Relaxed structures from a DFT study of an adlayer of atomic C on W(110)

They can include metastable forms and reference structures, such as a clean host or a free molecule. Learned potentials proposed many of the starting structures, and made any amorphous part.

A slab (C15W64), relaxed in rev-vdW-DF2 with the first 32 atoms held:
79
Lattice="10.9878 0 0 -3.6626 10.3594 0 0 0 22.5" pbc="T T F"
W 0 0 6
W 2.747 0 6
W 5.494 0 6
W 8.241 0 6
W -0.916 2.59 6
W 1.831 2.59 6
W 4.578 2.59 6
W 7.325 2.59 6
W -1.831 5.18 6
W 0.916 5.18 6
W 3.663 5.18 6
W 6.41 5.18 6
W -2.747 7.769 6
W 0 7.769 6
W 2.747 7.769 6
W 5.494 7.769 6
W 0.916 1.295 8.243
W 3.663 1.295 8.243
W 6.41 1.295 8.243
W 9.156 1.295 8.243
W 0 3.885 8.243
W 2.747 3.885 8.243
W 5.494 3.885 8.243
W 8.241 3.885 8.243
W -0.916 6.475 8.243
W 1.831 6.475 8.243
W 4.578 6.475 8.243
W 7.325 6.475 8.243
W -1.831 9.064 8.243
W 0.916 9.064 8.243
W 3.663 9.064 8.243
W 6.41 9.064 8.243
W -0.874 2.568 10.399
W 7.357 2.583 10.412
W 6.412 5.158 10.357
W 0.038 0.007 10.511
W 2.772 0.01 10.511
W 5.501 0.054 10.516
W 4.58 2.626 10.527
W 3.703 5.234 10.467
W 9.098 5.15 10.494
W -0.059 7.763 10.477
W 5.465 7.766 10.512
W 8.196 7.758 10.535
W 4.596 10.346 10.481
W 1.819 2.587 10.58
W 0.944 5.208 10.572
W 2.716 7.797 10.561
C 8.629 3.369 11.947
C 5.244 5.405 12.063
W 9.347 1.331 12.644
C 8.803 4.767 12.62
C 0.054 0.243 12.722
W 2.884 3.859 12.72
W -0.178 3.98 12.701
W -1.097 6.649 12.712
C 2.502 7.65 12.653
W 3.764 1.143 12.796
W 6.556 1.985 12.779
C 4.764 2.953 12.753
W 0.878 8.735 12.771
W 6.359 8.787 12.762
W -1.931 9.535 12.83
W 3.632 9.527 12.777
W 7.104 5.941 12.905
C 5.56 0.199 13.045
C 8.129 7.712 12.983
W 4.174 6.756 13.126
W 1.052 1.907 13.715
W 1.516 5.941 13.718
C 4.912 8.383 14.012
W 8.271 3.531 14.121
W 5.277 4.418 14.11
C 0.143 7.404 14.092
C 2.454 0.507 14.175
C 1.305 3.902 14.171
C 10.056 2.502 14.294
C 3.447 5.271 14.401
C 7.033 4.911 14.859

A slab (C16W64), relaxed in rev-vdW-DF2 with the first 32 atoms held:
80
Lattice="10.9878 0 0 -3.6626 10.3594 0 0 0 22.5" pbc="T T F"
W 0 0 6
W 2.747 0 6
W 5.494 0 6
W 8.241 0 6
W -0.916 2.59 6
W 1.831 2.59 6
W 4.578 2.59 6
W 7.325 2.59 6
W -1.831 5.18 6
W 0.916 5.18 6
W 3.663 5.18 6
W 6.41 5.18 6
W -2.747 7.769 6
W 0 7.769 6
W 2.747 7.769 6
W 5.494 7.769 6
W 0.916 1.295 8.243
W 3.663 1.295 8.243
W 6.41 1.295 8.243
W 9.156 1.295 8.243
W 0 3.885 8.243
W 2.747 3.885 8.243
W 5.494 3.885 8.243
W 8.241 3.885 8.243
W -0.916 6.475 8.243
W 1.831 6.475 8.243
W 4.578 6.475 8.243
W 7.325 6.475 8.243
W -1.831 9.064 8.243
W 0.916 9.064 8.243
W 3.663 9.064 8.243
W 6.41 9.064 8.243
W -0.877 2.589 10.441
W 3.685 5.223 10.384
W 9.159 5.159 10.406
W 5.475 7.777 10.411
W 7.318 10.332 10.438
W 5.494 0 10.527
W 8.219 0.001 10.542
W 1.847 2.623 10.46
W 4.61 2.629 10.518
W 7.326 2.59 10.507
W 0.92 5.198 10.548
W 6.409 5.199 10.491
W 8.21 7.755 10.483
W 2.76 0.007 10.55
W -0.002 7.731 10.594
W 2.742 7.803 10.64
W 8.041 4.079 12.624
W 2.886 4.305 12.634
C 6.562 5.472 12.639
W 0.897 0.91 12.732
W 9.362 1.547 12.683
W 3.623 1.699 12.733
W 0.114 3.7 12.73
W 4.739 6.391 12.671
W 6.225 9.054 12.676
C -0.938 10.285 12.712
W -1.312 6.126 12.761
C -0.135 7.781 12.782
C 4.56 10.243 12.763
W 6.722 1.247 12.892
W 5.432 3.682 12.947
W -2.026 8.588 12.878
W 0.966 9.484 12.899
C 1.833 2.65 13.048
W 1.376 6.458 13.088
W 3.495 8.609 13.404
W 7.101 6.86 14.112
C 5.017 0.719 14.184
C 5.136 2.08 14.212
C 8.132 2.461 14.175
C 3.157 5.588 14.155
C 5.327 7.785 14.156
C -3.301 9.989 14.205
C 9.278 3.238 14.28
C 0.036 5.278 14.254
C -1.105 4.51 14.424
C 3.041 6.897 14.402
C 7.647 8.742 14.664
